Relaxed structures from a DFT study of interstitial H near the interface of amorphous Al2O3 on amorphous In3GaZn2O8

They can include metastable forms and reference structures, such as a clean host or a free molecule. Learned potentials proposed many of the starting structures, and made any amorphous part.

A periodic cell (Al104Ga20HIn60O316Zn40, charge -1), relaxed in HSE06:
541
Lattice="11 11 0 -11 11 0 0 0 26.1985" pbc="T T T"
O 7.594 9.486 0.159
O 0.329 10.077 0.195
O 0.319 21.046 0.205
O -3.48 9.449 0.271
In -2.744 3.517 0.407
In -2.861 14.539 0.424
O -5.479 7.193 0.595
H -3.909 16.553 0.595
In 2.742 3.852 0.674
Zn -7.383 11.376 0.747
In 2.59 14.751 0.651
O 5.475 7.616 0.842
Zn -4.087 11.245 0.769
Zn 6.928 11.195 0.789
Zn 3.601 11.36 0.76
O -1.72 5.165 1.013
Ga -5.249 5.318 1.033
In 3.386 7.594 1.138
O 1.261 7.732 1.13
In -1.637 9.084 1.083
O -4.92 14.098 1.071
O 6.019 14.177 1.124
In 3.462 18.477 1.085
O 1.308 18.704 1.14
In -1.617 20.085 1.092
O -1.718 16.099 1.151
Ga 5.804 5.835 1.355
In 0.141 5.982 1.427
O 3.884 16.218 1.407
In 0.105 16.998 1.436
O 3.974 5.358 1.48
Zn 0.133 2.459 1.583
Zn 0.04 13.452 1.594
O -1.747 2.289 1.718
O -7.723 9.691 1.729
O -1.816 13.274 1.71
O 3.221 9.748 1.786
Zn -9.652 9.732 1.937
O 3.314 13.044 1.912
O -7.666 13.075 1.918
Zn 1.293 9.79 1.953
O 1.119 4.025 2.275
O 1.076 14.975 2.29
O -1.52 7.487 2.408
O 5.882 11.124 2.433
O -5.138 11.122 2.453
O -1.569 18.512 2.452
O -2.127 10.491 2.592
O 8.868 10.513 2.584
O -10.102 11.828 2.562
O 0.866 11.821 2.579
O -4.441 5.677 2.731
Zn -2.503 5.732 2.709
In -5.576 13.162 2.729
In 5.379 13.126 2.765
Zn -2.57 16.748 2.784
O -7.076 7.273 3.135
O -4.523 16.877 3.104
O 3.853 7.357 3.184
Zn 4.124 16.172 3.407
Zn -2.087 2.721 3.542
Zn 4.205 5.238 3.517
Ga -0.672 11.109 3.506
Ga 10.357 11.122 3.468
Ga -8.613 12.569 3.472
Ga 2.358 12.561 3.475
Zn -2.099 13.729 3.537
O 0.593 6.517 3.633
In -6.71 9.47 3.553
In 4.259 9.472 3.6
O 0.575 17.517 3.625
O 0.268 20.467 3.63
O 0.255 9.46 3.654
O 7.19 12.975 3.943
O -1.525 4.508 4.024
O -3.808 12.975 3.971
Ga -0.783 7.747 4.113
In -3.739 10.711 4.149
O -1.568 15.511 4.083
Ga -0.779 18.764 4.14
O -4.852 8.93 4.2
In 7.283 10.735 4.178
O -6.218 14.511 4.169
O 4.761 14.514 4.16
In 0.689 4.456 4.319
O -7.509 11.333 4.308
O 3.545 11.383 4.301
In 0.65 15.448 4.318
Zn 2.334 18.113 4.29
Zn 2.313 7.134 4.354
O 6.1 9.03 4.361
O -0.944 1.478 4.621
In -4.559 6.906 4.566
O -0.944 12.491 4.631
In 6.488 7.042 4.837
O 2.683 16.275 4.829
O 1.795 2.605 4.886
O 2.717 5.3 4.884
O 1.78 13.594 4.891
O -2.447 7.147 4.999
O -2.408 18.19 5.097
O -8.028 8.703 5.223
O 2.936 8.736 5.294
Zn 1.172 9.514 5.409
Zn 1.231 20.523 5.367
O -2.185 10.181 5.602
O 8.819 10.184 5.64
In -4.677 13.923 5.615
In 6.328 13.903 5.608
O -4.125 5.009 5.672
O -4.117 16.031 5.819
O -0.163 8.113 5.905
O -0.108 19.13 5.91
Zn -6.665 11.53 6.039
O -4.658 11.493 5.992
O 6.381 11.563 6.024
In -2.018 4.994 6.052
Zn 4.356 11.545 6.052
In -2.011 15.977 6.119
In 3.107 14.903 6.231
In 3.114 3.9 6.266
O 0.137 4.876 6.294
O -5.814 6.947 6.261
O 0.148 15.863 6.307
O 5.154 6.963 6.423
Zn 1.17 1.603 6.512
In -1.847 12.054 6.487
In 9.16 12.063 6.492
Zn 1.16 12.606 6.519
O -6.47 13.418 6.619
O 4.53 13.435 6.61
O -2.867 2.972 6.752
In -2.129 8.41 6.821
O -2.883 13.938 6.771
O -9.809 10.672 6.873
O 1.152 10.675 6.901
In -2.052 19.44 6.905
Zn 0.378 6.595 7.079
In -7.088 8.265 7.112
Zn 0.406 17.588 7.067
In 3.862 8.313 7.175
Zn -5.132 5.48 7.304
Zn -5.153 16.451 7.411
O -0.39 2.05 7.488
O -0.4 13.044 7.497
O -1.647 6.426 7.641
O -6.679 10.296 7.607
O 4.334 10.34 7.627
O -1.605 17.419 7.691
O 2.132 2.813 7.768
O 2.134 13.823 7.756
O 1.772 7.782 7.902
O 1.819 18.766 7.867
O -3.816 8.744 7.975
O 7.204 8.762 8.008
In -4.555 10.758 7.992
In 6.461 10.776 8.013
O 4.169 15.734 8.079
O 4.161 4.695 8.151
Ga 0.959 20.469 8.208
Ga 0.924 9.489 8.254
O -2.634 11.55 8.399
O 8.379 11.577 8.421
In -6.986 13.518 8.715
In 4.017 13.553 8.699
O -0.82 9.164 8.831
In 7.784 13.79 8.846
O -0.792 20.133 8.776
O -4.172 4.833 8.913
O -5.043 12.698 8.938
O 5.964 12.732 8.935
In -3.218 13.759 8.866
O -4.17 15.788 8.999
In 0.372 2.997 9.116
In 0.375 14.003 9.111
Zn -2.36 5.601 9.247
O -6.607 8.022 9.216
O 4.353 8.087 9.277
Zn -2.358 16.583 9.277
O -1.561 3.844 9.718
O -1.555 14.826 9.719
Zn 2.279 7.531 9.846
O -9.163 9.635 9.834
Zn 2.265 18.514 9.816
In -4.442 8.147 9.869
In 6.55 8.172 9.899
O 1.836 9.674 9.855
In -7.028 10.089 9.853
In 3.972 10.144 9.884
O -7.72 12.043 9.986
O 3.284 12.1 10.01
In 4.806 16.233 10.036
In 4.819 5.174 10.115
O -4.921 10.171 10.184
O 6.088 10.206 10.197
In -1.722 11.07 10.179
In 9.254 11.11 10.222
O -0.113 1.301 10.341
O -0.125 12.31 10.348
Ga -0.858 19.057 10.331
O 1.794 3.757 10.407
O -2.502 7.198 10.415
Ga -0.855 8.06 10.366
O 1.807 14.768 10.386
O -2.508 18.206 10.414
O 0.514 17.918 10.633
O 0.526 6.929 10.658
Zn -9.469 11.422 10.665
Zn 1.527 11.451 10.685
O -6.398 14.227 10.745
O 4.613 14.288 10.71
Zn -5.038 12.614 10.937
O -3.027 12.657 10.89
Zn 5.955 12.686 10.937
O 7.964 12.7 10.903
O 3.194 17.326 11.049
O 3.201 6.313 11.07
O -5.006 6.52 11.135
O 5.992 6.525 11.149
O -1.17 9.518 11.541
O -1.169 20.52 11.512
Ga -8.04 13.791 11.578
Ga 2.979 13.805 11.556
In 1.406 16.328 11.839
In -1.795 2.995 11.884
In 1.407 5.33 11.857
In -1.778 13.956 11.867
O -7.286 9.529 12.018
O 3.711 9.556 12.031
Zn -3.148 17.398 12.148
Zn -3.162 6.422 12.159
In -6.534 7.481 12.294
In 4.466 7.506 12.289
O -8.91 12.324 12.315
O 2.099 12.351 12.32
O -0.169 4.012 12.443
O -0.155 14.989 12.418
O -3.064 4.559 12.623
O -3.063 15.53 12.589
O -4.79 8.538 12.736
O 6.211 8.574 12.705
O -5.657 12.207 12.703
O 5.334 12.246 12.696
Zn -5.494 10.323 12.813
Zn 5.506 10.36 12.799
O 2.895 15.131 12.837
O 2.883 4.119 12.851
O -0.985 1.417 13.304
Ga -1.096 8.973 13.32
O -0.974 12.415 13.317
Ga -1.097 19.97 13.296
O -2.321 7.588 13.519
O -2.329 18.592 13.496
Ga 0.833 1.444 13.608
Ga 0.844 12.457 13.613
In -8.55 9.448 13.661
In 2.447 9.45 13.668
O 0.606 19.392 13.732
O 0.607 8.392 13.756
O 0.875 5.681 14.015
O 3.395 7.531 14.005
O 0.866 16.683 13.984
O 3.391 18.523 14.008
Al -0.049 15.222 14.14
Al -0.048 4.226 14.169
Ga -5.099 13.03 14.218
Ga 5.894 13.05 14.22
O -5.325 14.873 14.238
Al -3.488 4.219 14.299
O 5.67 14.893 14.263
Al -3.481 15.206 14.272
Zn 3.844 4.459 14.38
Zn 3.833 15.476 14.378
O -3.296 13.409 14.464
O 7.701 13.421 14.465
In -3.89 8.509 14.608
In 7.105 8.52 14.584
O -9.664 10.956 14.571
O 1.346 10.966 14.572
O 0.932 2.885 14.742
O -4.654 10.455 14.696
O 6.345 10.47 14.68
O 0.937 13.9 14.745
O -1.591 9.94 14.836
O 9.413 9.941 14.814
Al 0.728 18.091 14.936
O -1.562 4.496 15.046
Al 0.731 7.094 14.961
O -1.572 15.501 14.987
In -1.859 12.086 15.217
In 9.136 12.086 15.208
O -3.735 16.694 15.338
O -3.729 5.696 15.372
O -7.959 9.372 15.727
O 3.047 9.374 15.73
O -0.818 18.256 15.842
O 4.039 5.763 15.903
O -0.809 7.26 15.872
Al -7.384 7.622 15.856
Al 3.624 7.624 15.851
O -5.397 7.67 15.95
O 5.606 7.676 15.932
O -5.751 12.569 15.941
O 5.241 12.575 15.938
O 4.032 16.764 15.913
Al -2.041 16.957 15.923
Al -2.04 5.97 15.963
O 1.91 6.872 16.219
O 1.896 17.869 16.204
O 3.007 3.521 16.283
Al -1.251 8.968 16.315
Al -9.195 10.521 16.276
Al 1.815 10.53 16.273
Al -4.852 11.062 16.314
Al 6.143 11.068 16.3
O 2.999 14.529 16.29
Al -1.251 19.963 16.292
Al -5.249 5.848 16.399
Al 5.76 5.849 16.381
Al 1.214 2.641 16.504
Al 1.213 13.65 16.507
O -2.939 8.47 16.624
O 8.059 8.488 16.601
O -0.625 2.068 16.679
Al 2.368 5.185 16.697
O -0.621 13.075 16.681
Al 2.356 16.191 16.703
O -3.167 11.403 16.794
O 7.825 11.412 16.784
O 0.274 9.731 16.932
O -8.96 12.142 16.884
O 2.044 12.15 16.883
O 0.264 20.719 16.938
O 0.64 4.314 17.032
Al -6.464 13.867 16.962
Al 4.529 13.873 16.961
O 0.631 15.32 17.042
O -5.267 15.18 17.214
O 5.724 15.181 17.229
Al -1.229 3.586 17.391
O -5.524 9.84 17.394
O 5.481 9.844 17.382
Al -1.223 14.583 17.412
O -2.114 5.169 17.542
Al -4.484 8.269 17.489
Al 6.523 8.274 17.472
O -2.116 16.158 17.498
O -2.958 13.891 17.828
O 8.033 13.899 17.823
O -7.183 7.749 17.855
O 3.833 7.746 17.859
O -4.38 17.413 17.937
O -4.392 6.404 17.963
Al -3.744 4.469 18.113
Al -3.733 15.465 18.092
O -8.441 10.261 18.212
O 2.575 10.268 18.206
Al -6.945 9.403 18.33
Al 4.064 9.403 18.322
Al -3.09 12.238 18.347
Al 7.905 12.244 18.337
O 2.53 5.302 18.447
O -6.813 13.04 18.455
O 4.191 13.046 18.457
O 2.518 16.312 18.452
Al 0.816 9.635 18.667
Al -8.474 12.141 18.714
Al 2.527 12.146 18.711
Al 0.806 20.627 18.681
O 1.41 2.579 18.808
O 1.411 13.586 18.805
Al 2.672 6.965 18.937
Al 2.677 17.97 18.952
Al 1.088 4.378 19.087
O 1.299 8.012 19.138
O -4.547 11.626 19.141
O 6.452 11.627 19.142
Al 1.084 15.383 19.097
O -0.81 3.506 19.181
O -4.212 8.545 19.236
O 6.797 8.554 19.221
O -0.813 14.506 19.2
O 1.296 19.005 19.164
O -0.866 9.11 19.262
O -0.874 20.103 19.28
O 0.024 5.768 19.442
O -1.675 11.901 19.361
O 9.307 11.903 19.363
Al -0.131 1.862 19.543
O 0.012 16.763 19.467
O -10.253 11.211 19.571
O 0.784 11.217 19.561
Al -0.12 12.864 19.552
Al -3.812 6.821 19.692
Al -3.817 17.822 19.671
O -3.518 15.764 19.843
O -3.517 4.764 19.867
Al -1.586 5.06 19.942
Al -0.355 7.455 19.9
Al -0.37 18.45 19.919
O -2.097 6.83 20.019
Al -5.944 12.562 19.965
Al 5.067 12.575 19.962
Al -1.591 16.05 19.989
O -2.108 17.82 20.033
O -6.516 9.369 20.116
O 4.495 9.384 20.115
Al -4.659 10.005 20.27
Al 6.352 10.007 20.262
Al -1.537 10.37 20.255
Al 9.459 10.375 20.259
O -7.683 11.897 20.389
O 3.327 11.916 20.394
O 3.36 6.804 20.546
O 3.405 17.786 20.54
O 5.855 6.408 20.794
O 1.819 4.326 20.905
O -5.1 6.402 20.861
O 1.827 15.324 20.899
O -3.054 10.225 21.034
O 7.941 10.224 21.045
O -5.115 13.854 20.963
O 5.901 13.857 20.973
O 0.407 1.917 21.277
Al -6.21 7.784 21.276
Al 4.778 7.789 21.251
O -5.471 11.369 21.341
O 0.44 12.911 21.278
Al -4.881 15.665 21.284
Al 6.113 15.658 21.328
O 5.547 11.393 21.354
O -8.973 9.826 21.531
O 2.092 9.817 21.549
Al -7.253 10.492 21.46
Al 3.787 10.528 21.451
Al -10.092 11.2 21.492
Al 0.956 11.191 21.469
O -1.19 4.662 21.621
O 0.136 7.445 21.61
O 0.101 18.444 21.634
Al 2.912 5.516 21.66
O -0.596 10.414 21.72
O -1.184 15.637 21.66
Al 2.915 16.516 21.651
O 10.361 10.413 21.752
O -4.862 8.796 21.914
O 6.127 8.803 21.908
Al 1.331 3.115 22.091
Al 1.362 14.112 22.092
O 4.337 15.595 22.218
O 4.346 4.626 22.256
Al -4.51 12.649 22.299
Al 6.505 12.688 22.307
Al 1.687 8.151 22.393
Al 1.655 19.171 22.386
Al 0.07 5.775 22.516
Al 0.074 16.763 22.539
O 3.618 8.175 22.61
O -7.415 8.278 22.563
Al -3.493 9.588 22.621
Al 7.498 9.582 22.628
O -2.887 13.331 22.717
O 8.156 13.325 22.698
O -3.822 15.993 22.708
O -3.851 4.877 22.838
O 1.836 6.302 22.817
O 1.849 17.329 22.793
Al -2.193 4.152 22.993
O -8.287 13.437 23.007
O 2.758 13.426 23.002
Al -2.25 15.137 23.01
O 0.584 4.062 23.33
O -7.085 10.896 23.259
O 3.968 10.918 23.258
O 0.666 15.078 23.341
O -2.069 8.91 23.432
Al -0.597 9.993 23.409
O -10.006 11.433 23.418
O 1.028 11.429 23.397
Al -0.639 20.959 23.433
O -4.035 11.063 23.485
O 6.984 11.097 23.512
Al -6.875 14.377 23.509
Al 4.132 14.409 23.518
O -2.112 19.867 23.472
O -5.547 13.216 23.628
O -1.252 5.91 23.737
O 5.569 13.389 23.685
O 0.703 8.817 23.843
O -1.228 16.879 23.783
Al -8.375 11.873 23.87
Al 2.648 11.864 23.855
O 0.684 19.811 23.861
O -6.047 6.456 24.087
Al -4.5 5.785 24.236
Al -6.906 7.932 24.199
Al 4.108 7.865 24.254
Al 5.391 10.802 24.31
Al -5.63 10.854 24.296
Al -2.383 12.593 24.281
Al 8.572 12.561 24.262
Al -4.496 16.629 24.268
O 4.979 6.396 24.399
Al -1.817 7.404 24.395
Al -1.839 18.352 24.442
O -1.149 11.33 24.521
O 9.797 11.305 24.542
O -1.666 3.379 24.608
O -1.608 14.332 24.58
O 5.379 9.092 24.724
O -3.508 7.148 24.816
O -5.667 9.129 24.781
O -3.515 18.03 24.906
Al 0.093 3.803 24.977
Al 0.087 14.821 24.963
O -4.259 15.109 25.069
Al 0.508 0.568 25.331
Al 0.533 11.591 25.329
O -6.985 14.381 25.283
O 4.008 14.377 25.302
O 2.764 19.048 25.336
O 2.761 8.097 25.353
O -8.68 11.589 25.54
O 2.351 11.584 25.523
Al -5.241 13.595 25.515
O -4.407 4.656 25.597
Al 0.951 8.432 25.612
O 7.459 12.791 25.636
Al 5.682 13.559 25.584
Al 0.963 19.395 25.622
O -3.475 12.657 25.65
O 0.393 2.272 25.831
O -0.805 7.81 25.765
Al -4.518 8.241 25.796
Al 6.504 8.242 25.79
O 5.184 11.739 25.812
O -5.824 11.754 25.811
O -0.797 18.761 25.8
O 0.489 13.306 25.851
O 1.064 4.889 25.983
O 1.016 15.92 25.987
